Relaxed crystal structures

K2MnV4O12 (P21/c), relaxed in r2SCAN+U:
{"group": "P2_1/c", "cell": {"a": 8.234, "b": 9.211, "c": 9.664, "beta": 123.28}, "sites": [["K", "4e", 0.2659, 0.2033, 0.4033], ["Mn", "2a", 0, 0, 0], ["V", "4e", 0.214, 0.7165, 0.8772], ["V", "4e", 0.4635, 0.5569, 0.2588], ["O", "4e", 0.0618, 0.622, 0.7088], ["O", "4e", 0.0792, 0.6783, 0.4132], ["O", "4e", 0.2964, 0.0757, 0.1361], ["O", "4e", 0.3621, 0.5929, 0.0419], ["O", "4e", 0.3702, 0.6793, 0.3429], ["O", "4e", 0.4077, 0.1095, 0.7705]]}

Li3FeV4O12 (C2), relaxed in r2SCAN+U:
{"group": "C2", "cell": {"a": 10.612, "b": 8.396, "c": 5.547, "beta": 111.93}, "sites": [["Li", "2a", 0, 0, 0], ["Li", "2a", 0, 0.361, 0], ["Li", "2b", 0, 0.5584, 0.5], ["Fe", "2b", 0, 0.2058, 0.5], ["V", "4c", 0.2217, 0.6683, 0.0212], ["V", "4c", 0.2254, 0.8824, 0.5518], ["O", "4c", 0.1018, 0.3778, 0.4186], ["O", "4c", 0.1048, 0.1762, 0.8845], ["O", "4c", 0.1243, 0.0416, 0.4388], ["O", "4c", 0.1468, 0.7158, 0.6921], ["O", "4c", 0.1606, 0.7864, 0.2032], ["O", "4c", 0.1868, 0.4764, 0.071]]}

Li3FeV4O12 (P1), relaxed in r2SCAN+U:
{"group": "P1", "cell": {"a": 5.685, "b": 6.758, "c": 6.777, "alpha": 79.15, "beta": 74.96, "gamma": 71.85}, "sites": [["Li", "1a", 0, 0, 0], ["Li", "1a", 0.0706, 0.3395, 0.6255], ["Li", "1a", 0.4972, 0.5442, 0.4781], ["Fe", "1a", 0.5725, 0.1589, 0.7885], ["V", "1a", 0.0635, 0.4206, 0.1027], ["V", "1a", 0.0748, 0.8735, 0.5104], ["V", "1a", 0.5316, 0.0912, 0.3249], ["V", "1a", 0.5467, 0.617, 0.9271], ["O", "1a", 0.1037, 0.626, 0.6092], ["O", "1a", 0.1313, 0.2821, 0.321], ["O", "1a", 0.1583, 0.258, 0.9235], ["O", "1a", 0.2235, 0.6212, 0.0383], ["O", "1a", 0.3955, 0.86, 0.3925], ["O", "1a", 0.4846, 0.2472, 0.5175], ["O", "1a", 0.5296, 0.8617, 0.8379], ["O", "1a", 0.6169, 0.1653, 0.0662], ["O", "1a", 0.6516, 0.4743, 0.7298], ["O", "1a", 0.7347, 0.5398, 0.1249], ["O", "1a", 0.8788, 0.9405, 0.3344], ["O", "1a", 0.9678, 0.0336, 0.7018]]}

PdV2O6 (C2/c), relaxed in r2SCAN+U:
{"group": "C2/c", "cell": {"a": 10.12, "b": 8.438, "c": 5.918, "beta": 96.8}, "sites": [["Pd", "4e", 0, 0.0608, 0.25], ["V", "8f", 0.1991, 0.4038, 0.2287], ["O", "8f", 0.135, 0.108, 0.7384], ["O", "8f", 0.1427, 0.219, 0.2372], ["O", "8f", 0.1453, 0.4905, 0.9596]]}

PdV2O6 (P-1), relaxed in r2SCAN+U:
{"group": "P-1", "cell": {"a": 4.91, "b": 3.609, "c": 6.571, "alpha": 96.17, "beta": 110.21, "gamma": 70.45}, "sites": [["Pd", "1a", 0, 0, 0], ["V", "2i", 0.3741, 0.8435, 0.6427], ["O", "2i", 0.0454, 0.9991, 0.71], ["O", "2i", 0.6636, 0.7673, 0.8743], ["O", "2i", 0.6108, 0.682, 0.4303]]}

K2V3O8 (P4bm), relaxed in r2SCAN+U:
{"group": "P4bm", "cell": {"a": 8.872, "c": 5.282}, "sites": [["K", "4c", 0.1691, 0.6691, 0], ["V", "2a", 0, 0, 0.461], ["V", "4c", 0.3659, 0.8659, 0.4685], ["O", "2a", 0, 0, 0.7639], ["O", "2b", 0.5, 0, 0.3465], ["O", "4c", 0.3693, 0.8693, 0.7777], ["O", "8d", 0.0866, 0.1921, 0.3533]]}

KVO3 (Pbcm), relaxed in r2SCAN+U:
{"group": "Pbcm", "cell": {"a": 5.199, "b": 10.673, "c": 5.65}, "sites": [["K", "4d", 0.9388, 0.3956, 0.25], ["V", "4d", 0.4762, 0.1601, 0.25], ["O", "4d", 0.1599, 0.1487, 0.25], ["O", "4d", 0.6071, 0.0209, 0.25], ["O", "4c", 0.5875, 0.25, 0]]}
